Relaxed structures from a DFT study of these cases:
- MoO2Cl2 adsorbed on a full inhibitor layer of trichloro(propyl)silane (bound by Si(nPr)Cl3 + H* → SiC3H7Cl2* + HCl; 2.6 per nm²) on amorphous Si3N4 with 4.3 NH2 and 4.3 NH per nm²
- the reaction N-H* + MoO2Cl2 → N-MoO2Cl* + HCl at a full inhibitor layer of trichloro(propyl)silane (bound by Si(nPr)Cl3 + H* → SiC3H7Cl2* + HCl; 2.6 per nm²) on amorphous Si3N4 with 4.3 NH2 and 4.3 NH per nm²
- the reaction N-[C3H7Cl2Si]* + MoO2Cl2 → N-MoOCl2(O[C3H7Cl2Si])* at a full inhibitor layer of trichloro(propyl)silane (bound by Si(nPr)Cl3 + H* → SiC3H7Cl2* + HCl; 2.6 per nm²) on amorphous Si3N4 with 4.3 NH2 and 4.3 NH per nm²
- MoO2Cl2 adsorbed on a full inhibitor layer of trichloro(propyl)silane (bound by Si(nPr)Cl3 + H* → SiC3H7Cl2* + HCl; 2.6 per nm²), less one molecule per cell, on amorphous Si3N4 with 4.3 NH2 and 4.3 NH per nm²
- the reaction N-H* + MoO2Cl2 → N-MoO2Cl* + HCl at a full inhibitor layer of trichloro(propyl)silane (bound by Si(nPr)Cl3 + H* → SiC3H7Cl2* + HCl; 2.6 per nm²), less one molecule per cell, on amorphous Si3N4 with 4.3 NH2 and 4.3 NH per nm²
- the reaction N-[C3H7Cl2Si]* + MoO2Cl2 → N-MoOCl2(O[C3H7Cl2Si])* at a full inhibitor layer of trichloro(propyl)silane (bound by Si(nPr)Cl3 + H* → SiC3H7Cl2* + HCl; 2.6 per nm²), less one molecule per cell, on amorphous Si3N4 with 4.3 NH2 and 4.3 NH per nm²

They can include metastable forms and reference structures, such as a clean host or a free molecule. Learned potentials proposed many of the starting structures, and made any amorphous part.

A slab (C6Cl6H40MoN46O2Si33), relaxed in r2SCAN+rVV10 with the first 39 atoms held:
134
Lattice="10.7284 0 0 0.5929 10.8538 0 0 0 27.5" pbc="T T F"
H 2.188 4.547 6
H 5.754 2.33 6.18
H 10.494 4.261 6.169
H 3.997 7.335 6.398
H 6.981 8.052 6.417
H 3.483 2.948 6.589
H 6.258 10.457 6.727
H 5.228 4.859 6.786
Si 1.007 4.577 6.898
H 1.956 8.568 7.009
H 10.335 1.802 7.178
N 3.734 6.919 7.282
Si 5.192 1.868 7.478
N 3.711 2.662 7.536
N 8.811 6.255 7.483
H 2.967 10.382 7.474
N 5.474 0.144 7.553
H 8.732 0.884 7.605
H 11.187 8.916 7.608
N 0.959 6.191 7.706
Si 7.428 7.49 7.714
N 8.138 0.096 7.828
Si 4.791 5.75 7.882
Si 2.231 7.385 7.867
N 10.335 8.554 8.019
N 1.193 3.546 8.275
Si 10.277 6.88 8.401
N 3.258 10.443 8.433
Si 10.619 2.415 8.501
N 6.178 6.616 8.522
Si 6.697 0.455 8.707
N 6.376 2.136 8.839
Si 2.889 3.427 8.774
Si 9.291 9.658 8.783
Si 8.696 4.95 8.914
N 7.897 8.588 8.904
N 9.094 3.269 8.985
N 3.942 4.813 9.137
N 2.371 7.853 9.543
Si 2.251 0.796 9.613
N 0.527 1.132 9.56
Si 3.482 9.263 9.632
Si 7.499 3.027 9.841
N 9.809 5.953 9.784
N 7.27 4.737 9.885
N 3.078 2.257 9.987
N 4.981 8.642 10.039
Si 6.647 8.908 10.041
Si 6.427 6.196 10.213
N 9.628 10.501 10.335
N 7.093 10.523 10.353
Si 3.921 5.105 10.826
N 3.407 10.561 10.805
Si 10.516 0.258 10.901
Si 1.952 7.067 11.1
N 7.081 7.57 11.067
N 2.295 5.352 11.272
N 5.017 6.295 11.26
Si 10.05 5.72 11.443
N 7.787 2.455 11.459
Si 8.402 10.331 11.537
Si 3.661 2.452 11.605
N 4.646 3.798 11.598
Si 4.668 7.951 11.634
N 0.95 9.654 11.578
N 10.541 4.095 11.823
N 11.097 7.056 11.755
N 4.746 1.263 12.2
N 3.01 7.989 12.152
Si 4.37 10.71 12.25
N 10.492 1.337 12.28
Si 9.447 2.758 12.285
Si 1.474 4.263 12.409
Si 10.612 8.57 12.413
N 8.926 8.849 12.436
Si 6.444 1.762 12.541
H 5.042 4.029 12.503
N 8.722 5.978 12.487
Si 7.92 7.461 12.525
N 2.242 2.7 12.561
N 5.252 9.265 12.637
Si 2.127 9.377 12.815
N 7.371 0.386 12.916
Si 1.287 1.42 13.237
H 8.679 5.362 13.29
N 2.928 10.821 13.302
H 5.164 9.103 13.637
H 6.236 6.505 13.764
H 7.877 10.708 13.774
N 6.258 2.878 13.854
N 9.023 3.179 13.919
H 7.12 3.437 13.926
N 0.859 8.784 13.872
N 1.585 5.006 13.95
H 1.348 5.986 14.035
N 6.924 7.237 13.964
H 9.843 3.533 14.404
H 8.697 2.391 14.473
H 1.239 4.485 14.747
N 0.881 1.965 14.807
H 3.765 4.418 14.988
H 0.167 1.464 15.321
H 1.689 2.081 15.408
Si 5.508 2.78 15.381
Si 0.52 8.9 15.511
Cl 4.386 1.075 15.573
O 4.872 8.277 15.641
Mo 6.552 8.043 15.66
O 7.295 9.554 15.669
C 4.487 4.257 15.8
H 5.17 5.118 15.781
Cl 10.065 7.266 15.994
Cl 10.054 10.542 15.969
H 2.572 9.881 16.207
H 2.65 8.146 16.323
C 2.017 9.004 16.57
H 2.274 5.718 16.673
Cl 7.002 2.604 16.832
H 9.144 3.69 17.107
H 3.064 3.373 17.161
C 3.766 4.215 17.151
Cl 10.365 3.957 17.42
C 3.021 5.512 17.443
H 3.718 6.354 17.463
Cl 6.991 6.72 17.461
H 4.488 4.018 17.949
C 1.81 9.095 18.081
H 1.138 9.926 18.315
H 2.511 5.472 18.407
H 1.312 8.187 18.436
H 3.632 10.197 18.485
H 3.811 8.45 18.622
C 3.132 9.283 18.817
H 2.983 9.352 19.896

A slab (C6Cl5H39MoN46O2Si33), relaxed in r2SCAN+rVV10 with the first 39 atoms held:
132
Lattice="10.7284 0 0 0.5929 10.8538 0 0 0 27.5" pbc="T T F"
H 2.188 4.547 6
H 5.754 2.33 6.18
H 10.494 4.261 6.169
H 3.997 7.335 6.398
H 6.981 8.052 6.417
H 3.483 2.948 6.589
H 6.258 10.457 6.727
H 5.228 4.859 6.786
Si 1.007 4.577 6.898
H 1.956 8.568 7.009
H 10.335 1.802 7.178
N 3.734 6.919 7.282
Si 5.192 1.868 7.478
N 3.711 2.662 7.536
N 8.811 6.255 7.483
H 2.967 10.382 7.474
N 5.474 0.144 7.553
H 8.732 0.884 7.605
H 11.187 8.916 7.608
N 0.959 6.191 7.706
Si 7.428 7.49 7.714
N 8.138 0.096 7.828
Si 4.791 5.75 7.882
Si 2.231 7.385 7.867
N 10.335 8.554 8.019
N 1.193 3.546 8.275
Si 10.277 6.88 8.401
N 3.258 10.443 8.433
Si 10.619 2.415 8.501
N 6.178 6.616 8.522
Si 6.697 0.455 8.707
N 6.376 2.136 8.839
Si 2.889 3.427 8.774
Si 9.291 9.658 8.783
Si 8.696 4.95 8.914
N 7.897 8.588 8.904
N 9.094 3.269 8.985
N 3.942 4.813 9.137
N 2.371 7.853 9.543
Si 2.249 0.796 9.613
N 0.526 1.131 9.561
Si 3.481 9.263 9.632
Si 7.499 3.026 9.84
N 9.809 5.954 9.783
N 7.27 4.737 9.885
N 3.076 2.257 9.987
N 4.98 8.643 10.039
Si 6.646 8.908 10.041
Si 6.426 6.196 10.213
N 9.629 10.498 10.336
N 7.094 10.523 10.353
Si 3.921 5.105 10.826
N 3.405 10.56 10.806
Si 10.515 0.257 10.903
Si 1.952 7.067 11.1
N 7.078 7.571 11.068
N 2.294 5.351 11.267
N 5.017 6.295 11.259
Si 10.05 5.72 11.441
N 7.789 2.453 11.456
Si 8.403 10.33 11.538
Si 3.659 2.45 11.607
N 4.641 3.798 11.6
Si 4.669 7.95 11.633
N 0.948 9.654 11.588
N 10.544 4.094 11.816
N 11.097 7.054 11.759
N 4.746 1.261 12.199
N 3.011 7.988 12.153
N 10.491 1.338 12.282
Si 9.448 2.76 12.281
Si 4.37 10.709 12.25
Si 1.475 4.261 12.402
Si 10.611 8.567 12.42
N 8.926 8.847 12.439
Si 6.445 1.762 12.539
H 5.039 4.026 12.506
N 8.722 5.977 12.484
Si 7.92 7.459 12.525
N 2.239 2.696 12.564
N 5.251 9.265 12.637
Si 2.128 9.373 12.82
N 7.372 0.386 12.915
Si 1.284 1.417 13.241
H 8.668 5.349 13.278
N 2.928 10.82 13.307
H 5.152 9.102 13.637
N 6.26 2.886 13.842
H 6.25 6.497 13.787
H 7.877 10.71 13.774
N 9.03 3.201 13.908
H 7.117 3.455 13.896
N 1.593 4.992 13.948
N 0.861 8.776 13.879
N 6.933 7.238 13.971
H 1.315 5.958 14.061
H 9.842 3.578 14.386
H 8.689 2.443 14.491
H 1.305 4.436 14.742
N 0.876 1.937 14.826
H 3.786 4.402 15.037
H 0.142 1.421 15.298
H 1.688 1.957 15.434
Si 5.559 2.785 15.395
Si 0.554 8.846 15.527
Cl 4.418 1.086 15.588
Mo 6.564 8.091 15.643
O 4.887 8.348 15.616
O 7.33 9.59 15.605
C 4.538 4.26 15.825
H 5.21 5.128 15.769
Cl 10.12 7.186 16.002
Cl 10.091 10.467 16.049
H 2.619 9.817 16.186
H 2.696 8.082 16.297
C 2.07 8.94 16.558
Cl 7.087 2.631 16.784
H 2.307 5.664 16.751
C 3.871 4.229 17.203
H 3.201 3.364 17.262
C 3.094 5.506 17.493
H 3.76 6.371 17.457
Cl 6.988 6.835 17.491
H 4.632 4.078 17.975
C 1.895 9.031 18.074
H 1.219 9.854 18.321
H 1.415 8.118 18.441
H 3.712 10.155 18.437
H 2.629 5.479 18.48
H 3.916 8.411 18.575
C 3.23 9.236 18.781
H 3.103 9.306 19.863

A slab (C6Cl4H40N46Si33), relaxed in r2SCAN+rVV10 with the first 39 atoms held:
129
Lattice="10.7284 0 0 0.5929 10.8538 0 0 0 27.5" pbc="T T F"
H 2.188 4.547 6
H 5.754 2.33 6.18
H 10.494 4.261 6.169
H 3.997 7.335 6.398
H 6.981 8.052 6.417
H 3.483 2.948 6.589
H 6.258 10.457 6.727
H 5.228 4.859 6.786
Si 1.007 4.577 6.898
H 1.956 8.568 7.009
H 10.335 1.802 7.178
N 3.734 6.919 7.282
Si 5.192 1.868 7.478
N 3.711 2.662 7.536
N 8.811 6.255 7.483
H 2.967 10.382 7.474
N 5.474 0.144 7.553
H 8.732 0.884 7.605
H 11.187 8.916 7.608
N 0.959 6.191 7.706
Si 7.428 7.49 7.714
N 8.138 0.096 7.828
Si 4.791 5.75 7.882
Si 2.231 7.385 7.867
N 10.335 8.554 8.019
N 1.193 3.546 8.275
Si 10.277 6.88 8.401
N 3.258 10.443 8.433
Si 10.619 2.415 8.501
N 6.178 6.616 8.522
Si 6.697 0.455 8.707
N 6.376 2.136 8.839
Si 2.889 3.427 8.774
Si 9.291 9.658 8.783
Si 8.696 4.95 8.914
N 7.897 8.588 8.904
N 9.094 3.269 8.985
N 3.942 4.813 9.137
N 2.371 7.853 9.543
Si 2.264 0.795 9.618
N 0.542 1.139 9.559
Si 3.485 9.26 9.631
Si 7.496 3.029 9.838
N 9.796 5.967 9.783
N 7.275 4.741 9.893
N 3.084 2.261 9.996
N 4.98 8.626 10
Si 6.638 8.919 10.04
Si 6.427 6.203 10.218
N 7.101 10.532 10.343
N 9.643 10.526 10.314
Si 3.927 5.092 10.825
N 3.424 10.559 10.813
Si 10.527 0.27 10.894
Si 1.967 7.058 11.099
N 7.035 7.596 11.103
N 2.304 5.336 11.285
N 5.014 6.284 11.251
Si 10.024 5.746 11.44
N 7.783 2.456 11.459
Si 8.425 10.339 11.509
Si 3.656 2.451 11.621
N 4.653 3.79 11.61
Si 4.704 7.947 11.617
N 0.961 9.666 11.577
N 11.108 7.05 11.75
N 10.509 4.112 11.794
N 3.033 7.99 12.131
N 4.736 1.27 12.242
N 10.493 1.348 12.272
Si 9.442 2.76 12.276
Si 4.371 10.707 12.279
Si 1.426 4.248 12.376
Si 10.634 8.571 12.398
N 8.964 8.863 12.376
Si 6.448 1.76 12.534
H 5.047 4.034 12.513
N 8.719 6.027 12.508
N 2.231 2.715 12.578
Si 7.912 7.515 12.555
N 5.253 9.279 12.595
Si 2.15 9.371 12.792
N 7.383 0.381 12.898
H 8.581 5.345 13.243
Si 1.287 1.418 13.266
N 2.918 10.824 13.316
H 5.748 9.13 13.469
H 7.822 10.663 13.718
N 6.27 2.837 13.882
N 9.04 3.235 13.9
N 0.881 8.772 13.859
H 7.116 3.413 13.972
N 1.277 4.856 13.991
N 7.032 7.654 14.039
H 0.728 5.702 14.091
H 6.343 6.943 14.249
H 9.817 3.73 14.328
H 8.769 2.488 14.528
H 2.137 4.996 14.508
N 0.961 1.876 14.876
H 7.625 7.773 14.852
H 0.934 2.876 15.035
H 3.326 3.17 15.017
H 0.25 1.409 15.416
Si 5.596 2.479 15.406
Si 0.932 8.409 15.492
Cl 5.292 0.441 15.622
C 4.032 3.356 15.835
H 4.268 4.43 15.821
Cl 10.112 7.094 15.948
Cl 2.721 7.448 15.938
H 10.631 10.408 16.348
H 1.662 10.509 16.339
C 0.818 9.865 16.622
Cl 7.024 3.003 16.82
H 1.521 3.994 16.86
H 3.006 1.946 17.079
C 3.407 2.958 17.177
C 2.304 3.913 17.617
H 2.699 4.917 17.783
H 4.179 2.918 17.952
C 0.843 9.605 18.128
H 1.723 9.006 18.379
H 10.699 9.008 18.411
H 1.839 3.576 18.545
H 1.153 0.643 18.671
H 10.117 0.659 18.701
C 0.269 0.051 18.923
H 0.878 10.719 19.998

A slab (C6Cl6H40MoN46O2Si33), relaxed in r2SCAN+rVV10 with the first 39 atoms held:
134
Lattice="10.7284 0 0 0.5929 10.8538 0 0 0 27.5" pbc="T T F"
H 2.188 4.547 6
H 5.754 2.33 6.18
H 10.494 4.261 6.169
H 3.997 7.335 6.398
H 6.981 8.052 6.417
H 3.483 2.948 6.589
H 6.258 10.457 6.727
H 5.228 4.859 6.786
Si 1.007 4.577 6.898
H 1.956 8.568 7.009
H 10.335 1.802 7.178
N 3.734 6.919 7.282
Si 5.192 1.868 7.478
N 3.711 2.662 7.536
N 8.811 6.255 7.483
H 2.967 10.382 7.474
N 5.474 0.144 7.553
H 8.732 0.884 7.605
H 11.187 8.916 7.608
N 0.959 6.191 7.706
Si 7.428 7.49 7.714
N 8.138 0.096 7.828
Si 4.791 5.75 7.882
Si 2.231 7.385 7.867
N 10.335 8.554 8.019
N 1.193 3.546 8.275
Si 10.277 6.88 8.401
N 3.258 10.443 8.433
Si 10.619 2.415 8.501
N 6.178 6.616 8.522
Si 6.697 0.455 8.707
N 6.376 2.136 8.839
Si 2.889 3.427 8.774
Si 9.291 9.658 8.783
Si 8.696 4.95 8.914
N 7.897 8.588 8.904
N 9.094 3.269 8.985
N 3.942 4.813 9.137
N 2.371 7.853 9.543
N 0.551 1.141 9.549
Si 2.273 0.799 9.613
Si 3.482 9.261 9.633
Si 7.488 3.04 9.825
N 9.806 5.947 9.795
N 7.27 4.747 9.882
N 3.092 2.265 9.995
N 4.978 8.635 10.004
Si 6.634 8.923 10.036
Si 6.425 6.211 10.223
N 7.103 10.537 10.334
N 9.646 10.534 10.299
Si 3.92 5.098 10.825
N 3.425 10.565 10.811
Si 10.535 0.26 10.872
Si 1.96 7.062 11.107
N 7.027 7.608 11.106
N 5.006 6.29 11.242
N 2.294 5.334 11.293
N 7.774 2.485 11.452
Si 9.999 5.76 11.471
Si 8.429 10.329 11.493
Si 3.658 2.466 11.62
N 4.659 3.802 11.617
Si 4.71 7.951 11.625
N 0.971 9.667 11.566
N 11.099 7.057 11.753
N 10.463 4.128 11.942
N 3.033 7.996 12.134
N 4.74 1.283 12.229
N 10.497 1.351 12.237
Si 9.405 2.735 12.252
N 8.973 8.876 12.348
Si 4.377 10.719 12.27
Si 1.431 4.279 12.437
Si 10.639 8.581 12.4
Si 6.456 1.758 12.527
H 5.058 4.076 12.509
N 8.66 6.034 12.5
N 2.227 2.727 12.56
Si 7.903 7.549 12.569
N 5.252 9.292 12.596
Si 2.152 9.381 12.796
N 7.368 0.366 12.858
Si 1.284 1.433 13.222
N 2.919 10.848 13.31
H 8.674 5.515 13.37
H 5.675 9.103 13.5
H 7.969 10.785 13.773
N 6.272 2.739 13.947
N 0.879 8.805 13.857
N 8.942 2.674 13.995
N 1.412 4.936 14.018
H 8.754 1.667 14.092
N 7.069 7.717 14.061
H 2.216 5.46 14.337
H 5.395 2.447 14.386
H 0.578 5.392 14.36
H 9.869 2.738 14.479
H 6.83 6.858 14.539
H 7.516 8.335 14.727
N 0.771 1.968 14.777
O 7.703 4.952 15.027
H 1.368 2.66 15.212
Mo 7.432 3.336 15.434
H 0.45 1.296 15.461
Si 0.897 8.423 15.494
Cl 10.103 7.078 15.888
Cl 7.562 0.792 16.024
Cl 2.703 7.495 15.955
Cl 3.877 1.33 16.105
H 10.614 10.459 16.281
H 1.652 10.469 16.449
O 5.963 3.399 16.582
C 0.747 9.871 16.627
Cl 9.2 3.371 16.974
H 2.872 4.138 17.007
Si 4.738 2.675 17.404
H 4.669 5.74 17.591
C 3.496 3.954 17.891
C 0.602 9.593 18.124
H 10.452 8.965 18.292
C 4.086 5.281 18.395
H 1.467 9.024 18.479
H 9.726 0.598 18.579
H 2.835 3.512 18.645
H 3.256 5.964 18.593
H 0.75 0.671 18.772
C 10.6 0.035 18.914
Cl 5.51 1.647 18.976
H 5.861 4.578 19.446
C 4.951 5.149 19.641
H 5.253 6.133 20.002
H 11.088 10.697 19.984
H 4.412 4.645 20.446

A slab (C6Cl4H40N46Si33), relaxed in r2SCAN+rVV10 with the first 39 atoms held:
129
Lattice="10.7284 0 0 0.5929 10.8538 0 0 0 27.5" pbc="T T F"
H 2.188 4.547 6
H 5.754 2.33 6.18
H 10.494 4.261 6.169
H 3.997 7.335 6.398
H 6.981 8.052 6.417
H 3.483 2.948 6.589
H 6.258 10.457 6.727
H 5.228 4.859 6.786
Si 1.007 4.577 6.898
H 1.956 8.568 7.009
H 10.335 1.802 7.178
N 3.734 6.919 7.282
Si 5.192 1.868 7.478
N 3.711 2.662 7.536
N 8.811 6.255 7.483
H 2.967 10.382 7.474
N 5.474 0.144 7.553
H 8.732 0.884 7.605
H 11.187 8.916 7.608
N 0.959 6.191 7.706
Si 7.428 7.49 7.714
N 8.138 0.096 7.828
Si 4.791 5.75 7.882
Si 2.231 7.385 7.867
N 10.335 8.554 8.019
N 1.193 3.546 8.275
Si 10.277 6.88 8.401
N 3.258 10.443 8.433
Si 10.619 2.415 8.501
N 6.178 6.616 8.522
Si 6.697 0.455 8.707
N 6.376 2.136 8.839
Si 2.889 3.427 8.774
Si 9.291 9.658 8.783
Si 8.696 4.95 8.914
N 7.897 8.588 8.904
N 9.094 3.269 8.985
N 3.942 4.813 9.137
N 2.371 7.853 9.543
Si 2.262 0.794 9.618
N 0.539 1.137 9.562
Si 3.484 9.261 9.63
Si 7.495 3.032 9.836
N 9.798 5.965 9.786
N 7.272 4.741 9.887
N 3.082 2.26 9.995
N 4.978 8.627 9.997
Si 6.637 8.92 10.038
Si 6.425 6.202 10.218
N 7.099 10.533 10.344
N 9.643 10.516 10.317
Si 3.919 5.095 10.824
N 3.42 10.557 10.813
Si 10.522 0.266 10.895
Si 1.964 7.062 11.095
N 7.029 7.598 11.104
N 5.012 6.283 11.247
N 2.29 5.342 11.255
Si 10.03 5.742 11.447
N 7.777 2.463 11.456
Si 8.422 10.335 11.513
Si 3.647 2.448 11.623
N 4.632 3.794 11.621
Si 4.707 7.945 11.615
N 0.961 9.672 11.6
N 10.525 4.111 11.813
N 11.109 7.054 11.756
N 3.033 7.991 12.134
N 4.735 1.269 12.235
N 10.47 1.349 12.27
Si 9.435 2.775 12.273
Si 4.374 10.706 12.274
Si 1.461 4.26 12.385
Si 10.631 8.571 12.407
N 8.961 8.861 12.384
Si 6.443 1.765 12.53
H 5.005 4.047 12.53
N 8.704 6.014 12.492
N 2.215 2.692 12.573
Si 7.91 7.507 12.554
N 5.25 9.277 12.595
Si 2.151 9.367 12.815
N 7.376 0.384 12.895
Si 1.256 1.402 13.233
H 8.631 5.369 13.271
N 2.925 10.83 13.316
H 5.8 9.14 13.439
H 7.856 10.685 13.734
N 6.258 2.85 13.873
N 9.025 3.228 13.9
H 7.076 3.463 13.945
N 1.59 5.004 13.928
N 0.887 8.747 13.875
H 1.221 5.942 14.003
N 7.017 7.648 14.03
H 6.312 6.945 14.223
H 9.836 3.609 14.377
H 8.667 2.487 14.492
H 1.318 4.453 14.731
N 0.785 1.842 14.831
H 7.601 7.745 14.853
H 3.295 3.195 15.004
H 3.803 8.625 15.042
H 10.695 1.357 15.176
Si 5.583 2.519 15.402
H 1.522 1.694 15.511
Si 0.759 8.386 15.507
Cl 5.292 0.476 15.63
C 4.003 3.373 15.822
H 4.212 4.451 15.785
Cl 9.998 6.951 15.763
H 2.446 6.72 15.897
C 3.564 8.558 16.11
C 2.292 7.727 16.306
H 3.404 9.587 16.446
H 4.933 6.925 16.518
Cl 10.802 10.008 16.608
H 5.663 8.529 16.687
Cl 6.991 3.084 16.81
H 1.393 3.748 16.833
C 4.751 7.952 16.85
H 3.126 1.938 17.177
C 3.406 2.997 17.183
H 2.081 7.602 17.374
C 2.202 3.853 17.56
H 2.477 4.909 17.605
H 4.563 7.917 17.926
H 4.173 3.094 17.958
H 1.805 3.567 18.537

A slab (C6Cl5H39MoN46O2Si33), relaxed in r2SCAN+rVV10 with the first 39 atoms held:
132
Lattice="10.7284 0 0 0.5929 10.8538 0 0 0 27.5" pbc="T T F"
H 2.188 4.547 6
H 5.754 2.33 6.18
H 10.494 4.261 6.169
H 3.997 7.335 6.398
H 6.981 8.052 6.417
H 3.483 2.948 6.589
H 6.258 10.457 6.727
H 5.228 4.859 6.786
Si 1.007 4.577 6.898
H 1.956 8.568 7.009
H 10.335 1.802 7.178
N 3.734 6.919 7.282
Si 5.192 1.868 7.478
N 3.711 2.662 7.536
N 8.811 6.255 7.483
H 2.967 10.382 7.474
N 5.474 0.144 7.553
H 8.732 0.884 7.605
H 11.187 8.916 7.608
N 0.959 6.191 7.706
Si 7.428 7.49 7.714
N 8.138 0.096 7.828
Si 4.791 5.75 7.882
Si 2.231 7.385 7.867
N 10.335 8.554 8.019
N 1.193 3.546 8.275
Si 10.277 6.88 8.401
N 3.258 10.443 8.433
Si 10.619 2.415 8.501
N 6.178 6.616 8.522
Si 6.697 0.455 8.707
N 6.376 2.136 8.839
Si 2.889 3.427 8.774
Si 9.291 9.658 8.783
Si 8.696 4.95 8.914
N 7.897 8.588 8.904
N 9.094 3.269 8.985
N 3.942 4.813 9.137
N 2.371 7.853 9.543
Si 2.266 0.795 9.614
N 0.543 1.13 9.551
Si 3.487 9.262 9.632
Si 7.495 3.033 9.837
N 9.792 5.979 9.791
N 7.271 4.742 9.885
N 3.09 2.259 9.99
N 4.979 8.629 10.011
Si 6.64 8.914 10.042
Si 6.427 6.204 10.219
N 7.103 10.529 10.342
N 9.644 10.506 10.314
Si 3.929 5.1 10.825
N 3.42 10.56 10.813
Si 10.53 0.244 10.881
Si 1.955 7.076 11.11
N 7.049 7.587 11.096
N 2.302 5.35 11.281
N 5.011 6.293 11.252
Si 10.01 5.756 11.448
N 7.786 2.473 11.459
Si 8.422 10.321 11.512
Si 3.676 2.449 11.608
N 4.653 3.8 11.616
Si 4.696 7.951 11.63
N 0.957 9.652 11.601
N 10.508 4.116 11.78
N 11.107 7.044 11.799
N 4.75 1.268 12.223
N 10.497 1.346 12.237
N 3.023 7.996 12.15
Si 9.447 2.769 12.273
Si 1.429 4.235 12.325
Si 4.376 10.713 12.274
Si 10.623 8.575 12.446
N 8.953 8.856 12.392
Si 6.459 1.764 12.537
N 2.23 2.709 12.538
H 5.029 4.04 12.529
N 8.682 5.992 12.504
Si 7.902 7.5 12.562
N 5.248 9.283 12.605
Si 2.137 9.375 12.834
N 7.377 0.372 12.881
Si 1.273 1.421 13.18
N 2.911 10.849 13.308
H 8.82 5.546 13.408
H 5.729 9.107 13.483
H 7.959 10.731 13.762
N 6.297 2.837 13.89
N 9.15 3.038 13.946
H 7.097 3.476 13.895
N 0.865 8.808 13.915
N 1.306 4.807 13.974
N 6.997 7.601 14.027
H 1.035 5.782 14.061
H 8.746 2.186 14.34
H 6.463 6.778 14.282
H 2.148 4.672 14.527
N 0.812 1.935 14.797
H 7.554 7.877 14.827
H 3.383 6.958 14.947
H 0.277 1.198 15.26
H 1.656 2.019 15.365
O 9.753 5.426 15.39
Si 5.993 2.4 15.524
Mo 10.257 3.791 15.466
Si 0.738 8.644 15.599
Cl 4.112 1.6 15.702
H 3.524 8.529 15.703
C 3.261 7.482 15.903
Cl 7.211 0.825 16.122
Cl 9.485 8.497 16.133
H 1.417 6.351 16.209
H 7.192 4.33 16.297
H 5.452 4.564 16.401
C 1.799 7.358 16.369
C 6.257 3.854 16.622
H 5.259 6.947 16.6
Cl 1.365 10.335 16.642
O 9.36 3.03 16.675
Cl 1.458 3.952 16.91
C 4.223 6.931 16.946
H 3.956 5.905 17.21
H 1.738 7.521 17.45
H 4.172 7.526 17.86
C 6.324 3.566 18.124
H 7.063 2.782 18.304
H 5.358 3.178 18.465
H 7.679 5.181 18.603
H 5.973 5.606 18.787
C 6.703 4.806 18.923
H 6.763 4.584 19.989
